Relaxed structures from a DFT study of interstitial H in amorphous In-Zn oxide (In:Zn = 5:1)

They can include metastable forms and reference structures, such as a clean host or a free molecule. Learned potentials proposed many of the starting structures, and made any amorphous part.

A periodic cell (HIn60O102Zn12, charge +1), relaxed in r2SCAN:
175
Lattice="13.2983 0 0 0 13.2983 0 0 0 13.2983" pbc="T T T"
O 5.944 11.237 0.025
Zn 6.306 13.156 0.193
In 12.519 5.324 0.256
In 0.748 11.705 0.317
O 11.032 6.859 0.419
In 7.945 10.467 0.356
O 0.491 3.685 0.548
In 6.818 5.433 0.474
In 4.272 7.521 0.481
O 8.62 8.416 0.508
O 0.769 0.629 0.559
O 3.267 2.67 0.842
In 10.953 9.007 0.755
O 2.944 12.18 0.78
O 0.616 6.787 0.941
O 13.007 9.853 0.946
In 10.134 13.076 0.881
O 2.953 8.972 1.097
O 10.055 10.935 1.177
O 3.368 5.558 1.42
O 11.497 1.38 1.738
Zn 10.524 3.373 1.679
O 5.96 7.138 1.728
O 6.083 0.932 1.781
In 5.059 2.667 2.013
In 1.866 3.795 2.106
O 8.542 5.798 2.098
O 6.057 4.491 2.253
O 11.663 4.794 2.342
Zn 10.475 6.365 2.431
In 7.883 7.882 2.435
O 8.966 2.631 2.493
O 0.808 11.831 2.501
In 0.137 0.591 2.638
O 7.614 10.038 2.582
In 1.287 7.209 2.789
O 10.224 8.37 2.827
Zn 2.813 11.909 2.756
O 9.293 12.984 2.839
Zn 4.747 5.942 2.878
Zn 13.068 10.247 2.942
In 7.523 0.921 3.201
O 0.824 2.401 3.335
In 7.824 4.194 3.328
In 9.567 10.762 3.254
O 3.58 3.238 3.467
O 1.102 5.235 3.561
In 10.498 1.354 3.727
O 0.05 8.514 3.748
O 3.036 0.187 3.825
O 3.074 7.372 3.78
O 4.108 10.959 3.857
O 12.054 0.021 4.035
O 11.467 10.469 4.148
O 6.44 2.606 4.209
In 12.443 4.562 4.329
In 6.456 10.592 4.373
O 6.607 12.711 4.377
O 11.009 6.165 4.641
O 7.85 7.232 4.571
O 5.652 8.742 4.663
In 2.273 1.862 4.781
O 4.797 5.558 4.812
In 11.492 8.313 4.768
In 3.622 9.138 4.759
O 8.742 1.366 4.918
O 11.243 2.946 4.855
In 2.59 5.527 5.05
H 8.259 8.009 5.011
O 8.533 10.869 5.127
In 4.603 12.852 5.09
In 4.798 3.462 5.236
O 7.992 4.548 5.329
Zn 5.998 7.025 5.448
In 11.96 11.987 5.566
O 4.179 1.43 5.936
In 9.288 6.02 5.859
In 8.368 12.894 5.922
O 2.69 3.666 6.021
O 9.774 8.223 6.057
O 0.755 1.342 6.178
O 0.01 4.766 6.243
In 7.58 2.671 6.252
O 5.404 11.455 6.45
O 10.599 0.141 6.49
O 0.408 11.449 6.516
O 2.091 6.723 6.558
In 11.069 2.18 6.763
O 12.456 8.173 6.779
O 3.257 9.291 6.762
Zn 9.18 10.025 6.862
O 11.049 10.784 7.133
O 7.111 0.847 7.188
O 5.673 3.549 7.198
In 0.958 3.179 7.319
O 9.273 2.995 7.421
O 5.655 7.098 7.35
In 0.207 6.469 7.466
In 1.066 13.168 7.617
O 8.554 11.79 7.715
O 9.017 6.136 7.926
In 3.449 7.473 7.882
In 12.88 9.978 7.85
In 4.434 1.804 7.966
In 10.469 7.687 8.041
In 4.07 10.735 8.046
O 12.319 2.743 8.231
In 6.645 12.318 8.284
O 2.259 1.747 8.447
In 10.497 12.424 8.398
In 5.81 5.257 8.513
Zn 6.868 8.411 8.521
O 8.73 9.004 8.548
O 2.425 11.936 8.586
O 4.742 13.095 8.557
O 11.888 6.159 8.849
O 12.629 12.924 8.839
O 6.022 10.248 8.927
O 1.398 7.185 9.093
O 0.996 4.208 9.226
In 8.911 2.637 9.38
O 3.982 5.917 9.362
O 11.479 8.991 9.361
O 3.742 8.878 9.473
O 10.008 0.866 9.63
O 0.595 10.291 9.638
O 7.189 4.069 9.69
In 12.16 4.148 9.805
O 6.674 6.912 9.839
O 4.797 2.252 9.979
In 8.529 5.768 10.02
O 10.079 4.147 10.289
In 1.754 2.424 10.367
In 1.856 8.786 10.377
In 9.586 9.613 10.439
O 10.245 11.688 10.383
O 6.842 12.701 10.434
In 1.788 5.68 10.542
In 4.645 0.169 10.599
In 1.824 11.858 10.568
In 11.998 0.298 10.682
O 9.751 7.267 10.808
In 11.881 7.298 10.759
In 4.783 7.358 10.787
In 6.059 10.612 11.037
O 13.01 2.184 11.051
Zn 12.458 10.27 11.131
O 4.074 11.496 11.08
O 2.442 0.564 11.22
In 8.809 13.152 11.181
In 6.27 2.76 11.319
O 8.249 2.091 11.408
O 12.904 5.507 11.399
O 2.594 3.987 11.458
O 0.112 8.421 11.531
O 7.963 10.14 11.581
O 13.225 12.071 11.675
O 2.68 7.248 11.778
O 10.981 9.395 12.017
Zn 9.44 3.62 12.123
O 5.04 8.93 12.195
O 1.927 10.341 12.208
O 8.326 5.281 12.332
O 10.935 0.614 12.455
O 5.021 0.926 12.494
O 5.154 6.093 12.492
Zn 9.321 6.947 12.73
In 3.847 4.44 12.958
O 5.803 3.591 13.122
O 11.036 3.643 13.142
In 3.906 10.564 13.097
In 12.564 2.087 13.161
O 8.277 12.739 13.197
In 2.951 0.826 13.266
In 1.174 8.508 13.278

A periodic cell (HIn60O102Zn12, charge +1), relaxed in HSE06:
175
Lattice="13.2983 0 0 0 13.2983 0 0 0 13.2983" pbc="T T T"
O 5.955 11.205 0.039
Zn 6.302 13.131 0.217
In 12.529 5.324 0.259
In 7.953 10.452 0.338
In 0.755 11.683 0.32
O 11.043 6.859 0.415
In 6.809 5.413 0.46
In 4.304 7.52 0.481
O 8.622 8.413 0.506
O 0.754 0.605 0.561
O 0.475 3.679 0.575
In 10.952 9.007 0.749
O 3.246 2.661 0.805
O 2.922 12.148 0.788
O 0.63 6.787 0.946
O 13.014 9.839 0.936
In 10.117 13.072 0.875
O 2.981 8.958 1.056
O 10.042 10.932 1.179
O 3.389 5.527 1.406
O 11.496 1.369 1.748
Zn 10.56 3.369 1.704
O 5.975 7.094 1.719
O 6.14 0.956 1.787
In 5.048 2.639 1.925
In 1.874 3.757 2.113
O 8.54 5.794 2.112
O 6.103 4.416 2.213
O 11.674 4.813 2.368
Zn 10.475 6.371 2.416
In 7.897 7.868 2.42
O 8.996 2.636 2.529
O 0.795 11.822 2.501
In 0.114 0.565 2.634
O 7.62 10.018 2.573
Zn 4.772 5.837 2.833
In 1.238 7.186 2.812
O 10.227 8.368 2.813
Zn 2.814 11.906 2.772
O 9.282 12.988 2.823
Zn 13.044 10.242 2.936
In 7.526 0.934 3.238
In 9.552 10.776 3.249
O 0.883 2.329 3.312
In 7.842 4.184 3.339
O 3.627 3.184 3.428
O 1.108 5.207 3.564
In 10.499 1.345 3.729
O 0.001 8.5 3.734
O 2.996 7.405 3.82
O 3.03 0.135 3.905
O 4.129 10.942 3.856
O 12.046 0.017 4.05
O 11.44 10.479 4.152
O 6.484 2.617 4.275
In 6.441 10.598 4.309
In 12.422 4.59 4.359
O 6.586 12.704 4.376
O 7.842 7.248 4.564
O 11.009 6.184 4.671
O 5.65 8.766 4.677
In 2.281 1.837 4.793
O 4.786 5.544 4.768
In 11.471 8.325 4.768
In 3.626 9.145 4.766
O 8.764 1.338 4.931
O 11.284 2.925 4.85
In 2.593 5.544 5.044
H 8.233 8.028 4.999
O 8.509 10.883 5.114
In 4.61 12.858 5.134
In 4.789 3.443 5.221
O 8.044 4.546 5.328
Zn 5.974 7.029 5.423
In 11.941 11.987 5.576
In 9.278 6.056 5.854
In 8.349 12.887 5.931
O 4.182 1.442 5.961
O 2.676 3.666 5.967
O 9.773 8.241 6.057
O 0.785 1.346 6.213
In 7.574 2.669 6.253
O 0.014 4.789 6.251
O 10.611 0.144 6.514
O 0.377 11.463 6.535
O 5.362 11.489 6.502
O 2.114 6.679 6.593
In 11.066 2.178 6.751
O 12.459 8.196 6.784
O 3.265 9.283 6.763
Zn 9.168 10.047 6.867
O 7.093 0.837 7.158
O 5.656 3.567 7.193
O 11.038 10.798 7.151
In 0.962 3.195 7.316
O 5.652 7.096 7.329
O 9.264 2.954 7.423
In 0.212 6.495 7.46
In 1.049 13.165 7.634
O 8.533 11.811 7.724
O 9.062 6.155 7.917
In 3.456 7.476 7.886
In 12.865 9.995 7.862
In 4.423 1.827 7.992
In 10.483 7.717 8.03
In 4.051 10.726 8.054
O 12.303 2.782 8.206
In 6.615 12.338 8.286
In 10.486 12.437 8.408
O 2.268 1.797 8.465
In 5.809 5.281 8.483
Zn 6.864 8.438 8.534
O 8.737 9.012 8.555
O 2.428 11.952 8.589
O 4.743 13.148 8.61
O 11.902 6.19 8.845
O 6.001 10.263 8.937
O 12.62 12.936 8.858
O 1.395 7.18 9.096
O 0.976 4.211 9.229
In 8.97 2.652 9.385
O 4.004 5.93 9.352
O 11.476 8.998 9.367
O 3.728 8.874 9.47
O 7.221 4.118 9.644
O 0.61 10.284 9.629
O 10.014 0.865 9.657
In 12.159 4.187 9.769
O 6.671 6.921 9.824
O 4.847 2.265 10.005
In 8.54 5.804 9.985
O 10.094 4.177 10.279
In 1.726 2.427 10.376
In 1.85 8.777 10.372
In 9.588 9.623 10.442
O 10.213 11.693 10.376
O 6.844 12.696 10.438
In 1.758 5.684 10.541
In 4.667 0.197 10.644
In 1.843 11.854 10.571
In 12.007 0.281 10.707
O 9.763 7.263 10.81
In 11.882 7.306 10.751
In 4.774 7.354 10.783
In 6.058 10.619 11.037
O 13.011 2.16 11.067
Zn 12.48 10.256 11.145
O 4.085 11.508 11.09
O 2.43 0.566 11.212
In 6.33 2.889 11.239
In 8.794 13.155 11.166
O 8.257 2.129 11.375
O 2.573 3.999 11.442
O 12.889 5.514 11.397
O 0.113 8.413 11.536
O 7.95 10.114 11.574
O 13.244 12.054 11.679
O 2.667 7.238 11.755
O 10.976 9.403 12.019
Zn 9.466 3.656 12.117
O 5.037 8.922 12.178
O 1.933 10.328 12.194
O 8.311 5.284 12.333
O 10.965 0.597 12.479
O 5.143 6.091 12.488
O 4.947 0.844 12.573
Zn 9.328 6.945 12.725
In 3.827 4.438 12.932
O 5.778 3.591 13.06
In 3.909 10.559 13.082
In 12.565 2.081 13.168
O 11.045 3.641 13.161
O 8.285 12.735 13.169
In 2.912 0.795 13.262
In 1.193 8.492 13.271

A periodic cell (HIn60O102Zn12, charge -1), relaxed in r2SCAN:
175
Lattice="13.2983 0 0 0 13.2983 0 0 0 13.2983" pbc="T T T"
In 1.184 8.533 0.046
O 5.935 11.2 0.011
Zn 6.279 13.127 0.23
In 12.534 5.388 0.334
In 0.753 11.738 0.327
In 6.82 5.382 0.446
O 11.037 6.914 0.423
In 4.248 7.413 0.386
In 7.927 10.434 0.365
O 0.755 0.673 0.503
O 0.463 3.72 0.549
O 8.577 8.374 0.563
In 10.998 9.031 0.774
O 2.936 12.147 0.755
O 3.276 2.639 0.893
In 10.122 13.046 0.873
O 3.051 8.945 1.007
O 0.621 6.86 1.08
O 13.041 9.864 1.06
O 10.062 10.915 1.182
O 3.362 5.478 1.311
Zn 10.076 3.88 1.619
O 5.962 7.081 1.624
O 11.512 1.256 1.677
O 6.08 0.925 1.803
O 8.674 5.52 1.876
In 1.855 3.871 2.094
In 5.016 2.624 2.153
O 5.988 4.486 2.24
O 11.622 4.89 2.341
Zn 10.435 6.458 2.5
In 7.776 7.903 2.486
O 0.845 11.974 2.483
In 0.095 0.633 2.617
O 8.906 2.714 2.582
O 7.606 10.067 2.568
Zn 2.851 11.952 2.752
O 9.285 12.993 2.82
Zn 4.692 5.956 2.874
O 10.154 8.419 2.858
In 1.23 7.355 2.977
Zn 0.011 10.323 3.08
In 7.545 0.97 3.204
O 0.838 2.413 3.296
In 9.599 10.733 3.252
In 7.69 4.38 3.441
O 3.524 3.31 3.528
In 10.485 1.459 3.605
O 1.046 5.261 3.585
O 3.148 0.289 3.74
O 3.199 7.143 3.673
H 12.782 7.646 3.732
O 1.503 9.304 3.699
O 4.208 11.061 3.834
O 11.991 0.037 4.026
O 11.605 10.377 4.127
O 6.37 2.587 4.2
O 7.614 6.741 4.224
In 12.361 4.655 4.337
In 6.418 10.596 4.342
O 6.664 12.725 4.388
O 5.57 8.741 4.479
In 3.457 9.165 4.529
O 10.799 6.138 4.65
In 2.249 1.861 4.761
O 11.317 2.926 4.817
In 11.38 8.268 4.801
O 8.782 1.363 4.925
O 4.816 5.479 4.883
In 2.618 5.471 5.011
O 8.573 10.864 5.098
In 4.657 12.89 5.062
In 4.781 3.428 5.31
Zn 5.966 7.063 5.312
O 8.012 4.435 5.448
In 11.954 11.988 5.543
In 9 6.196 5.793
In 8.403 12.875 5.895
O 4.136 1.409 5.978
O 2.639 3.64 6.065
O 9.701 8.23 6.083
O 0.746 1.308 6.167
In 7.591 2.606 6.283
O 13.212 4.75 6.274
O 10.618 0.114 6.52
O 2.052 6.704 6.498
O 0.385 11.443 6.522
O 5.427 11.482 6.454
O 3.349 9.251 6.623
In 11.089 2.161 6.705
O 12.434 8.154 6.754
Zn 9.149 10.014 6.861
O 11.04 10.761 7.107
O 7.114 0.796 7.17
In 0.919 3.159 7.313
O 5.657 3.488 7.253
O 5.722 7.124 7.259
O 9.303 2.91 7.431
In 0.194 6.45 7.461
In 1.062 13.147 7.625
O 8.549 11.769 7.701
In 3.465 7.469 7.769
In 12.858 9.962 7.845
O 8.951 6.143 7.92
In 4.38 1.789 8.01
In 10.446 7.641 8.04
In 4.063 10.678 7.97
O 12.302 2.696 8.234
In 6.628 12.295 8.264
In 5.857 5.282 8.416
In 10.499 12.397 8.401
O 2.209 1.716 8.468
Zn 6.878 8.399 8.464
O 8.735 8.994 8.565
O 2.429 11.884 8.553
O 4.739 13.1 8.59
O 11.872 6.143 8.863
O 6.014 10.219 8.9
O 12.645 12.891 8.871
O 1.363 7.145 9.095
O 0.972 4.177 9.238
O 4.002 5.915 9.24
In 8.96 2.611 9.376
O 3.699 8.852 9.393
O 11.483 8.953 9.353
O 10.023 0.827 9.638
O 7.213 4.067 9.634
O 0.589 10.256 9.637
In 12.155 4.129 9.805
O 6.672 6.902 9.788
O 4.781 2.234 10.018
In 8.524 5.778 10.017
O 10.089 4.144 10.28
In 1.703 2.385 10.393
In 1.85 8.744 10.377
In 9.593 9.586 10.449
O 10.234 11.648 10.371
O 6.857 12.661 10.428
In 4.673 0.142 10.636
In 1.761 5.647 10.554
In 1.843 11.826 10.553
In 12 0.293 10.703
In 4.773 7.317 10.71
O 9.761 7.267 10.831
In 11.891 7.283 10.771
In 6.065 10.563 11.011
O 12.954 2.2 11.093
Zn 12.479 10.256 11.138
O 4.073 11.46 11.061
O 2.426 0.532 11.209
In 6.312 2.834 11.23
In 8.822 13.133 11.195
O 8.257 2.085 11.376
O 2.59 3.945 11.443
O 12.9 5.497 11.432
O 0.124 8.394 11.581
O 7.964 10.088 11.594
O 2.696 7.206 11.733
O 13.222 12.055 11.681
O 10.997 9.415 12.034
Zn 9.43 3.614 12.095
O 5.049 8.888 12.099
O 1.911 10.32 12.196
O 8.313 5.286 12.26
O 10.834 0.597 12.407
O 5.158 6.01 12.392
O 4.966 0.857 12.541
Zn 9.304 6.942 12.761
In 3.898 4.32 12.93
O 5.868 3.536 13.081
In 3.915 10.524 13.07
In 12.468 2.147 13.222
O 10.955 3.697 13.206
O 8.252 12.699 13.201
In 2.921 0.814 13.277

A periodic cell (HIn60O102Zn12, charge -1), relaxed in HSE06:
175
Lattice="13.2983 0 0 0 13.2983 0 0 0 13.2983" pbc="T T T"
In 1.188 8.529 0.034
O 5.937 11.162 0.03
In 0.754 11.725 0.328
Zn 6.271 13.097 0.26
In 6.805 5.362 0.444
In 12.529 5.392 0.356
O 11.037 6.92 0.425
In 4.262 7.407 0.361
In 7.929 10.414 0.355
O 0.742 0.658 0.505
O 0.442 3.722 0.579
O 8.556 8.36 0.579
In 11.008 9.035 0.77
O 2.911 12.115 0.761
O 3.263 2.627 0.862
In 10.101 13.035 0.873
O 3.061 8.923 0.966
O 13.047 9.858 1.041
O 0.616 6.874 1.081
O 10.051 10.906 1.186
O 3.368 5.451 1.301
Zn 10.081 3.891 1.639
O 5.952 7.046 1.611
O 11.51 1.233 1.675
O 6.109 0.941 1.82
O 8.67 5.509 1.89
In 5.014 2.615 2.085
In 1.861 3.831 2.102
O 6.015 4.443 2.226
O 11.622 4.91 2.359
Zn 10.429 6.475 2.501
In 7.746 7.891 2.478
O 0.823 11.969 2.473
In 0.077 0.613 2.617
O 8.922 2.706 2.6
O 7.612 10.047 2.561
O 10.195 8.441 2.849
Zn 2.841 11.934 2.767
O 9.277 12.992 2.81
Zn 4.672 5.91 2.855
In 1.241 7.339 2.97
Zn 0.015 10.311 3.078
In 7.548 0.971 3.232
In 9.6 10.716 3.25
O 0.883 2.354 3.282
In 7.701 4.357 3.446
O 3.56 3.239 3.5
In 10.487 1.452 3.603
O 1.057 5.239 3.582
O 3.189 7.132 3.685
O 1.526 9.293 3.663
O 3.102 0.213 3.842
H 12.813 7.636 3.776
O 4.225 11.043 3.833
O 11.989 0.047 4.046
O 11.607 10.387 4.142
O 7.627 6.759 4.222
O 6.418 2.597 4.255
In 6.407 10.602 4.28
In 12.354 4.678 4.353
O 6.641 12.717 4.394
O 5.574 8.751 4.463
In 3.466 9.159 4.521
O 10.813 6.163 4.662
In 2.251 1.839 4.781
O 11.342 2.923 4.806
In 11.394 8.283 4.806
O 8.802 1.338 4.93
O 4.802 5.456 4.857
In 2.608 5.476 5.021
O 8.566 10.877 5.081
In 4.649 12.883 5.105
In 4.775 3.409 5.293
Zn 5.958 7.061 5.285
O 8.069 4.439 5.437
In 11.945 11.999 5.556
In 9.012 6.217 5.782
In 8.385 12.87 5.899
O 4.146 1.421 6.001
O 2.622 3.635 6.028
O 9.723 8.246 6.081
O 0.767 1.316 6.206
In 7.588 2.609 6.266
O 13.231 4.782 6.276
O 10.629 0.122 6.54
O 2.073 6.689 6.525
O 0.363 11.464 6.547
O 5.384 11.511 6.503
O 3.37 9.238 6.609
In 11.075 2.165 6.686
O 12.447 8.18 6.765
Zn 9.151 10.035 6.859
O 7.11 0.794 7.144
O 11.036 10.784 7.126
O 5.649 3.508 7.241
O 5.743 7.129 7.233
In 0.917 3.174 7.316
O 9.289 2.88 7.426
In 0.203 6.477 7.461
In 1.053 13.152 7.649
O 8.53 11.787 7.701
In 3.495 7.468 7.758
O 8.986 6.167 7.904
In 12.845 9.984 7.857
In 4.376 1.819 8.035
In 10.456 7.671 8.031
In 4.048 10.662 7.971
O 12.278 2.743 8.2
In 6.606 12.318 8.268
In 5.875 5.307 8.376
In 10.483 12.416 8.409
O 2.216 1.759 8.488
Zn 6.881 8.423 8.472
O 8.747 9.007 8.568
O 2.441 11.901 8.558
O 4.751 13.162 8.637
O 11.877 6.171 8.86
O 5.997 10.233 8.909
O 12.638 12.908 8.892
O 1.35 7.12 9.114
O 4.045 5.932 9.204
O 0.941 4.173 9.254
In 9.001 2.621 9.373
O 3.682 8.846 9.375
O 11.478 8.962 9.361
O 7.246 4.117 9.588
O 0.608 10.249 9.626
O 10.025 0.831 9.658
In 12.141 4.164 9.765
O 6.676 6.915 9.774
O 4.827 2.254 10.045
In 8.533 5.813 9.99
O 10.096 4.168 10.266
In 1.674 2.384 10.405
In 1.847 8.727 10.363
O 10.202 11.656 10.362
O 6.866 12.655 10.435
In 9.593 9.601 10.452
In 1.687 5.647 10.592
In 1.868 11.82 10.556
In 4.7 0.171 10.671
In 12.004 0.273 10.73
In 4.767 7.303 10.693
O 9.764 7.265 10.839
In 11.882 7.293 10.767
In 6.067 10.568 11.011
O 12.948 2.172 11.116
Zn 12.501 10.241 11.143
O 4.088 11.477 11.072
O 2.414 0.535 11.205
In 6.359 2.952 11.17
In 8.816 13.145 11.195
O 8.257 2.124 11.343
O 2.559 3.955 11.436
O 12.87 5.504 11.44
O 0.125 8.382 11.575
O 7.952 10.056 11.594
O 2.686 7.191 11.711
O 13.238 12.038 11.686
O 10.995 9.419 12.035
Zn 9.445 3.646 12.084
O 5.036 8.878 12.069
O 1.92 10.306 12.174
O 8.29 5.288 12.261
O 10.823 0.567 12.414
O 5.145 6.001 12.38
O 4.906 0.776 12.607
Zn 9.298 6.943 12.766
In 3.876 4.314 12.907
O 5.842 3.535 13.036
In 3.914 10.518 13.054
In 12.464 2.147 13.234
O 10.951 3.687 13.224
O 8.248 12.686 13.188
In 2.887 0.786 13.275

A periodic cell (In60O102Zn12), relaxed in r2SCAN:
174
Lattice="13.2983 0 0 0 13.2983 0 0 0 13.2983" pbc="T T T"
O 5.94 11.199 0.059
Zn 6.298 13.128 0.241
In 12.53 5.36 0.283
In 0.757 11.74 0.342
O 11.049 6.9 0.405
In 4.342 7.483 0.43
In 7.942 10.43 0.4
O 0.778 0.666 0.543
In 6.841 5.382 0.453
O 0.481 3.714 0.556
O 8.65 8.382 0.596
In 11.02 9.032 0.764
O 2.948 12.163 0.767
O 3.276 2.677 0.888
In 10.136 13.051 0.881
O 0.521 6.902 1.026
O 13.057 9.871 1.029
O 2.975 8.87 1.077
O 10.084 10.917 1.197
O 3.327 5.594 1.373
Zn 10.104 3.873 1.627
O 6.031 7.093 1.647
O 11.532 1.253 1.689
O 6.099 0.943 1.805
O 8.71 5.551 1.911
In 5.034 2.641 2.123
In 1.848 3.814 2.123
O 6.021 4.497 2.256
O 11.655 4.867 2.346
Zn 10.526 6.464 2.47
In 7.861 7.865 2.507
O 0.863 11.928 2.52
In 0.101 0.605 2.642
O 8.922 2.696 2.554
In 1.665 7.24 2.65
O 7.652 10.027 2.616
Zn 2.862 11.985 2.756
O 9.295 12.993 2.826
Zn 4.806 5.962 2.927
O 10.31 8.407 2.872
Zn 0.068 10.225 3.044
In 7.55 0.957 3.219
O 0.828 2.399 3.336
In 9.624 10.784 3.264
In 7.736 4.353 3.438
O 3.547 3.312 3.518
O 1.117 5.317 3.543
In 10.497 1.477 3.611
O 3.209 0.325 3.708
O 3.388 7.163 3.739
O 1.309 8.97 3.776
O 4.106 11.024 3.884
O 11.982 0.033 4.031
O 11.65 10.382 4.135
O 6.419 2.605 4.23
In 12.432 4.644 4.319
O 7.643 6.757 4.273
In 6.449 10.564 4.402
O 6.663 12.69 4.374
O 5.54 8.767 4.604
In 3.39 9.158 4.62
O 10.993 6.264 4.654
In 2.274 1.844 4.776
O 11.326 2.953 4.822
O 8.799 1.355 4.926
O 4.875 5.449 4.927
In 11.356 8.375 4.866
In 2.658 5.465 5.02
O 8.612 10.87 5.122
In 4.665 12.866 5.068
In 4.796 3.401 5.316
O 8.246 4.381 5.394
Zn 5.983 7.07 5.36
In 11.983 12.007 5.56
In 9.082 6.193 5.776
In 8.426 12.881 5.914
O 4.153 1.389 5.987
O 2.667 3.627 6.06
O 9.691 8.229 6.129
O 0.771 1.296 6.172
O 13.279 4.746 6.243
In 7.611 2.618 6.283
O 10.634 0.127 6.536
O 2.094 6.704 6.488
O 0.412 11.455 6.531
O 5.445 11.469 6.465
In 11.079 2.181 6.71
O 12.5 8.193 6.679
O 3.269 9.29 6.692
Zn 9.152 10.028 6.904
O 11.053 10.768 7.102
O 7.111 0.792 7.155
In 0.941 3.152 7.315
O 5.693 3.489 7.257
O 5.688 7.119 7.305
In 0.203 6.47 7.405
O 9.294 2.889 7.468
In 1.08 13.153 7.647
O 8.569 11.781 7.726
In 3.469 7.478 7.788
In 12.872 9.963 7.833
O 8.916 6.124 7.915
In 4.406 1.779 8.015
In 4.077 10.704 8
In 10.392 7.622 8.088
O 12.314 2.713 8.224
In 6.649 12.302 8.28
In 10.521 12.407 8.414
O 2.23 1.717 8.479
In 5.833 5.268 8.459
Zn 6.853 8.397 8.494
O 8.71 8.998 8.589
O 2.444 11.903 8.593
O 4.755 13.087 8.598
O 11.88 6.149 8.811
O 6.018 10.232 8.929
O 12.652 12.908 8.882
O 1.365 7.167 9.045
O 0.989 4.174 9.23
O 3.971 5.909 9.283
O 11.48 8.95 9.322
In 8.935 2.606 9.41
O 3.724 8.856 9.421
O 0.581 10.289 9.631
O 10.026 0.831 9.664
O 7.187 4.059 9.685
In 12.161 4.14 9.79
O 6.651 6.9 9.822
O 4.783 2.228 10.022
In 8.504 5.762 10.03
O 10.089 4.144 10.284
In 1.84 8.761 10.328
In 1.726 2.402 10.402
O 10.245 11.639 10.38
O 6.87 12.664 10.449
In 1.822 5.657 10.484
In 9.581 9.591 10.461
In 4.67 0.144 10.642
In 1.839 11.84 10.578
In 12.014 0.317 10.71
In 4.755 7.337 10.738
In 11.896 7.279 10.738
O 9.762 7.26 10.805
In 6.078 10.588 11.039
O 12.978 2.206 11.108
Zn 12.451 10.288 11.114
O 4.087 11.469 11.094
O 2.441 0.545 11.231
In 8.837 13.135 11.213
In 6.28 2.799 11.295
O 8.247 2.087 11.416
O 12.899 5.502 11.398
O 2.603 3.972 11.452
O 0.107 8.426 11.514
O 7.953 10.054 11.632
O 2.669 7.232 11.711
O 13.229 12.067 11.695
O 10.996 9.411 12.025
Zn 9.442 3.612 12.103
O 5.031 8.906 12.161
O 1.928 10.329 12.218
O 8.328 5.291 12.279
O 10.849 0.603 12.419
O 5.157 6.046 12.43
O 5.001 0.882 12.542
Zn 9.326 6.95 12.749
In 3.852 4.409 12.971
O 5.817 3.571 13.117
In 3.909 10.541 13.095
In 12.485 2.135 13.234
O 10.973 3.693 13.208
O 8.265 12.686 13.215
In 2.941 0.834 13.287
In 1.163 8.531 13.256
